Relaxed point defects in TlNa2Hf6N9 (P-31m)

Each is one defect in a periodic cell, named by the atoms that it adds and removes. Nearby atoms may have rearranged, and its site needn't be the most stable one. Unless it was free, the lattice is the bulk crystal's, which may come from another functional.

One N vacancy (Hf24N35Na8Tl4), relaxed in PBEsol:
71
Lattice="-5.6049 0 8.7137 -11.2097 0 0 16.8146 -9.7079 0" pbc="T T T"
Na 8.457 -8.132 0.001
Na 5.627 -6.465 0.021
Na 11.221 -6.494 0.007
Tl -2.799 -4.859 0.026
Tl 2.806 -4.849 0.026
Na -5.593 -3.214 0.007
Na 0.022 -3.243 0.021
Na -8.357 -1.576 0.001
Na 2.842 -8.041 0.097
Na -2.763 -1.667 0.097
N 6.542 -8.075 1.989
N 12.148 -8.069 1.995
N 3.737 -6.489 1.997
N 9.351 -6.471 1.973
N 0.909 -4.85 2
N 6.514 -4.857 2
N -1.868 -3.218 1.997
N 3.746 -3.237 1.973
N -4.666 -1.639 1.995
N 0.937 -1.633 1.989
N -7.499 0 1.977
N -1.911 0 1.974
Hf 10.263 -8.096 2.924
Hf 7.478 -6.477 2.947
Hf 1.873 -3.231 2.947
Hf -6.552 -1.612 2.924
Hf -3.756 0 2.947
Hf 4.662 -8.104 2.953
Hf 1.857 -6.472 2.964
Hf 4.667 -4.859 2.961
Hf -0.938 -4.849 2.961
Hf -3.748 -3.236 2.964
Hf -0.942 -1.604 2.953
Hf -9.347 0 2.956
N -11.234 0 4.345
N 2.784 -8.085 4.368
N 8.396 -8.081 4.356
N -0.006 -6.463 4.371
N 5.601 -6.496 4.373
N -2.807 -4.854 4.372
N 2.798 -4.854 4.372
N -5.611 -3.245 4.371
N -0.004 -3.212 4.373
N -8.419 -1.627 4.356
N -2.821 -1.623 4.368
N -5.634 0 4.356
Hf 6.509 -8.016 5.68
Hf -10.306 -1.692 5.68
Hf -7.397 0 5.674
Hf 0.944 -8.086 5.77
Hf -1.874 -6.477 5.762
Hf 3.727 -6.467 5.775
Hf 0.926 -4.867 5.777
Hf -4.679 -4.841 5.777
Hf -7.479 -3.231 5.762
Hf -1.878 -3.241 5.775
Hf -4.661 -1.622 5.77
Hf -13.075 0 5.759
N -0.966 -8.103 6.714
N 4.666 -8.078 6.724
N -3.762 -6.51 6.719
N 1.849 -6.488 6.749
N -6.528 -4.85 6.738
N -0.924 -4.858 6.738
N -9.367 -3.198 6.719
N -3.755 -3.22 6.749
N -12.148 -1.63 6.724
N -6.571 -1.605 6.714
N -14.93 0 6.724
Tl -11.022 0 8.492
Tl -5.614 0 8.702
